Relaxed structures: P63/mmc MoS2(0001) on P-4m2 InGaAs2(112) [zincblende (110)]

11 cells of MoS2(0001) on 2 of InGaAs2(112), with [5-4-10] along [11-1]; the film is strained by +3.7% and −2.4% in the plane and +0.3% along its normal. The learned potential PET-MAD placed the film on the substrate, for up to three pairs of terminations. DFT then relaxed up to 6 Å on each side of the interface, with the rest of the substrate held and the rest of the film rigid, and the same atoms of each slab alone.

The interface (44 As, 22 Ga, 22 In, 44 Mo and 88 S atoms), relaxed in r2SCAN+rVV10:
220
Lattice="0 8.3214 0 -11.6777 0 0 0 0 60.48" pbc="T T F"
As -7.367 1.678 7.212
As -1.529 1.678 7.212
As -7.596 6.077 7.373
As -1.758 6.077 7.373
In -6.252 3.92 7.951
In -0.413 3.92 7.951
Ga -6.257 8.002 8.017
Ga -0.419 8.002 8.017
In -8.735 1.801 9.486
In -2.896 1.801 9.486
Ga -8.751 5.968 9.563
Ga -2.912 5.968 9.563
As -10.212 7.96 9.553
As -4.373 7.96 9.553
As -10.202 3.971 9.721
As -4.363 3.971 9.721
As -7.308 5.916 11.604
As -1.469 5.916 11.604
As -7.345 1.921 11.746
As -1.506 1.921 11.746
Ga -5.856 3.903 11.717
Ga -0.017 3.903 11.717
In -5.857 8.094 11.722
In -0.018 8.094 11.722
As -10.218 3.852 13.693
As -4.379 3.852 13.693
Ga -8.758 1.857 13.776
Ga -2.919 1.857 13.776
In -8.758 6.018 13.776
In -2.919 6.018 13.776
As -10.218 8.183 13.86
As -4.379 8.183 13.86
As -7.299 1.804 15.773
As -1.46 1.804 15.773
In -5.839 3.969 15.856
In 0 3.969 15.856
As -7.299 6.135 15.94
As -1.46 6.135 15.94
Ga -5.839 8.13 15.856
Ga 0 8.13 15.856
In -8.758 1.921 17.936
In -2.919 1.921 17.936
Ga -8.758 6.082 17.936
Ga -2.919 6.082 17.936
As -10.218 8.077 17.853
As -4.379 8.077 17.853
As -10.218 4.086 18.02
As -4.379 4.086 18.02
As -7.299 6.028 19.933
As -1.46 6.028 19.933
Ga -5.839 4.033 20.017
Ga 0 4.033 20.017
In -5.839 8.194 20.017
In 0 8.194 20.017
As -7.299 2.038 20.1
As -1.46 2.038 20.1
As -10.218 3.98 22.013
As -4.379 3.98 22.013
Ga -8.758 1.985 22.097
Ga -2.919 1.985 22.097
In -8.758 6.145 22.097
In -2.919 6.145 22.097
As -10.218 8.311 22.181
As -4.379 8.311 22.181
As -7.333 1.916 24.119
As -1.508 1.908 24.129
In -0.028 4.062 24.145
In -5.853 4.069 24.158
Ga -5.835 8.267 24.164
Ga -0.007 8.257 24.164
As -7.283 6.262 24.253
As -1.46 6.251 24.263
As -10.216 8.176 26.171
As -4.368 8.184 26.178
As -10.167 4.205 26.272
As -4.36 4.204 26.32
Ga -8.724 6.207 26.272
Ga -2.894 6.206 26.298
In -8.734 2.008 26.357
In -2.893 2.03 26.385
Ga -6.247 4.133 27.844
Ga -0.359 4.202 27.796
In -6.243 8.198 27.976
In -0.394 8.255 27.996
As -7.618 6.041 28.48
As -1.741 6.078 28.48
As -7.374 2.129 28.615
As -1.481 2.223 28.611
S -0.31 7.728 31.647
S -8.798 0.164 31.652
S -5.612 0.911 31.668
S -2.454 1.657 31.685
S -10.923 2.43 31.652
S -7.744 3.207 31.68
S -4.56 3.943 31.657
S -1.375 4.687 31.662
S -9.861 5.454 31.656
S -6.67 6.211 31.685
S -3.506 6.971 31.666
Mo -3.845 0.423 33.233
Mo -0.662 1.185 33.204
Mo -9.148 1.945 33.207
Mo -5.971 2.699 33.212
Mo -2.784 3.447 33.212
Mo -11.274 4.209 33.206
Mo -8.091 4.975 33.225
Mo -4.902 5.721 33.224
Mo -1.723 6.476 33.199
Mo -10.212 7.238 33.2
Mo -7.03 7.994 33.214
S -0.311 7.723 34.744
S -8.809 0.161 34.753
S -5.627 0.919 34.766
S -2.428 1.672 34.769
S -10.927 2.428 34.751
S -7.744 3.187 34.765
S -4.557 3.935 34.762
S -1.371 4.698 34.753
S -9.874 5.461 34.757
S -6.678 6.217 34.771
S -3.486 6.959 34.767
S -3.808 0.468 37.87
S -0.623 1.225 37.87
S -9.116 1.981 37.87
S -5.931 2.738 37.87
S -2.747 3.494 37.87
S -11.239 4.251 37.87
S -8.055 5.007 37.87
S -4.87 5.764 37.87
S -1.685 6.52 37.87
S -10.178 7.277 37.87
S -6.993 8.033 37.87
Mo -8.767 0.201 39.422
Mo -5.582 0.957 39.422
Mo -2.398 1.714 39.422
Mo -10.89 2.47 39.422
Mo -7.706 3.227 39.422
Mo -4.521 3.983 39.422
Mo -1.336 4.739 39.422
Mo -9.829 5.496 39.422
Mo -6.644 6.253 39.422
Mo -3.459 7.009 39.422
Mo -0.274 7.766 39.422
S -3.808 0.468 40.973
S -0.623 1.224 40.973
S -9.116 1.981 40.973
S -5.931 2.737 40.973
S -2.747 3.494 40.973
S -11.239 4.25 40.973
S -8.055 5.007 40.973
S -4.87 5.763 40.973
S -1.685 6.52 40.973
S -10.178 7.276 40.973
S -6.993 8.033 40.973
S -8.772 0.206 44.091
S -5.587 0.963 44.091
S -2.402 1.719 44.091
S -10.895 2.475 44.091
S -7.71 3.232 44.091
S -4.525 3.988 44.091
S -1.34 4.745 44.091
S -9.833 5.501 44.091
S -6.649 6.258 44.091
S -3.464 7.014 44.091
S -0.279 7.771 44.091
Mo -3.812 0.474 45.642
Mo -0.627 1.231 45.642
Mo -9.12 1.987 45.642
Mo -5.935 2.744 45.642
Mo -2.751 3.5 45.642
Mo -11.243 4.257 45.642
Mo -8.059 5.013 45.642
Mo -4.874 5.77 45.642
Mo -1.689 6.526 45.642
Mo -10.182 7.283 45.642
Mo -6.997 8.039 45.642
S -8.771 0.205 47.193
S -5.586 0.962 47.193
S -2.401 1.718 47.193
S -10.894 2.475 47.193
S -7.709 3.231 47.193
S -4.524 3.987 47.193
S -1.34 4.744 47.193
S -9.833 5.5 47.193
S -6.648 6.257 47.193
S -3.463 7.013 47.193
S -0.278 7.77 47.193
S -3.813 0.483 50.245
S -0.628 1.24 50.245
S -9.121 1.996 50.245
S -5.936 2.753 50.245
S -2.751 3.509 50.245
S -11.244 4.266 50.245
S -8.059 5.022 50.245
S -4.874 5.779 50.245
S -1.69 6.535 50.245
S -10.182 7.292 50.245
S -6.998 8.048 50.245
Mo -8.772 0.214 51.796
Mo -5.588 0.971 51.796
Mo -2.403 1.727 51.796
Mo -10.896 2.483 51.796
Mo -7.711 3.24 51.796
Mo -4.526 3.996 51.796
Mo -1.341 4.753 51.796
Mo -9.834 5.509 51.796
Mo -6.649 6.266 51.796
Mo -3.464 7.022 51.796
Mo -0.279 7.779 51.796
S -3.812 0.481 53.346
S -0.627 1.238 53.346
S -9.12 1.994 53.346
S -5.936 2.751 53.346
S -2.751 3.507 53.346
S -11.243 4.264 53.346
S -8.059 5.02 53.346
S -4.874 5.777 53.346
S -1.689 6.533 53.346
S -10.182 7.29 53.346
S -6.997 8.046 53.346

The strained slab of P63/mmc MoS2(0001) alone (44 Mo and 88 S atoms), relaxed in r2SCAN+rVV10:
132
Lattice="0 8.3214 0 -11.6777 0 0 0 0 35.84" pbc="T T F"
S -8.8 0.168 7.091
S -5.616 0.925 7.09
S -2.431 1.681 7.09
S -10.924 2.438 7.09
S -7.739 3.194 7.091
S -4.554 3.95 7.09
S -1.369 4.707 7.09
S -9.862 5.464 7.091
S -6.677 6.22 7.091
S -3.493 6.977 7.09
S -0.308 7.733 7.09
Mo -3.841 0.436 8.637
Mo -0.656 1.193 8.637
Mo -9.149 1.949 8.637
Mo -5.964 2.706 8.637
Mo -2.779 3.462 8.637
Mo -11.272 4.219 8.637
Mo -8.087 4.975 8.637
Mo -4.902 5.731 8.637
Mo -1.718 6.488 8.637
Mo -10.21 7.245 8.637
Mo -7.026 8.001 8.637
S -8.801 0.168 10.185
S -5.616 0.924 10.185
S -2.431 1.681 10.185
S -10.924 2.437 10.185
S -7.739 3.194 10.185
S -4.554 3.95 10.185
S -1.37 4.707 10.185
S -9.863 5.463 10.185
S -6.677 6.22 10.185
S -3.493 6.976 10.185
S -0.308 7.733 10.185
S -3.839 0.439 13.258
S -0.654 1.196 13.258
S -9.147 1.952 13.258
S -5.963 2.708 13.258
S -2.778 3.465 13.258
S -11.271 4.221 13.258
S -8.086 4.978 13.258
S -4.901 5.734 13.258
S -1.716 6.491 13.258
S -10.209 7.247 13.258
S -7.024 8.004 13.258
Mo -8.799 0.171 14.809
Mo -5.614 0.928 14.809
Mo -2.429 1.684 14.809
Mo -10.922 2.441 14.809
Mo -7.737 3.197 14.809
Mo -4.552 3.954 14.809
Mo -1.367 4.71 14.809
Mo -9.86 5.467 14.809
Mo -6.675 6.223 14.809
Mo -3.49 6.98 14.809
Mo -0.306 7.736 14.809
S -3.839 0.439 16.361
S -0.654 1.195 16.361
S -9.147 1.952 16.361
S -5.963 2.708 16.361
S -2.778 3.465 16.361
S -11.271 4.221 16.361
S -8.086 4.978 16.361
S -4.901 5.734 16.361
S -1.716 6.49 16.361
S -10.209 7.247 16.361
S -7.024 8.004 16.361
S -8.803 0.177 19.479
S -5.618 0.933 19.479
S -2.433 1.69 19.479
S -10.926 2.446 19.479
S -7.741 3.203 19.479
S -4.556 3.959 19.479
S -1.372 4.715 19.479
S -9.864 5.472 19.479
S -6.68 6.228 19.479
S -3.495 6.985 19.479
S -0.31 7.741 19.479
Mo -3.843 0.445 21.029
Mo -0.659 1.201 21.029
Mo -9.151 1.958 21.029
Mo -5.967 2.714 21.029
Mo -2.782 3.471 21.029
Mo -11.275 4.227 21.029
Mo -8.09 4.984 21.029
Mo -4.905 5.74 21.029
Mo -1.72 6.497 21.029
Mo -10.213 7.253 21.029
Mo -7.028 8.01 21.029
S -8.802 0.176 22.581
S -5.617 0.932 22.581
S -2.432 1.689 22.581
S -10.925 2.445 22.581
S -7.741 3.202 22.581
S -4.556 3.958 22.581
S -1.371 4.715 22.581
S -9.864 5.471 22.581
S -6.679 6.228 22.581
S -3.494 6.984 22.581
S -0.309 7.741 22.581
S -3.844 0.454 25.633
S -0.659 1.21 25.633
S -9.152 1.967 25.633
S -5.967 2.723 25.633
S -2.782 3.48 25.633
S -11.275 4.236 25.633
S -8.091 4.993 25.633
S -4.906 5.749 25.633
S -1.721 6.506 25.633
S -10.214 7.262 25.633
S -7.029 8.019 25.633
Mo -8.803 0.185 27.184
Mo -5.619 0.941 27.184
Mo -2.434 1.698 27.184
Mo -10.927 2.454 27.184
Mo -7.742 3.211 27.184
Mo -4.557 3.967 27.184
Mo -1.372 4.723 27.184
Mo -9.865 5.48 27.184
Mo -6.68 6.237 27.184
Mo -3.496 6.993 27.184
Mo -0.311 7.75 27.184
S -3.844 0.452 28.734
S -0.659 1.209 28.734
S -9.152 1.965 28.734
S -5.967 2.722 28.734
S -2.782 3.478 28.734
S -11.275 4.234 28.734
S -8.09 4.991 28.734
S -4.905 5.747 28.734
S -1.72 6.504 28.734
S -10.213 7.261 28.734
S -7.028 8.017 28.734
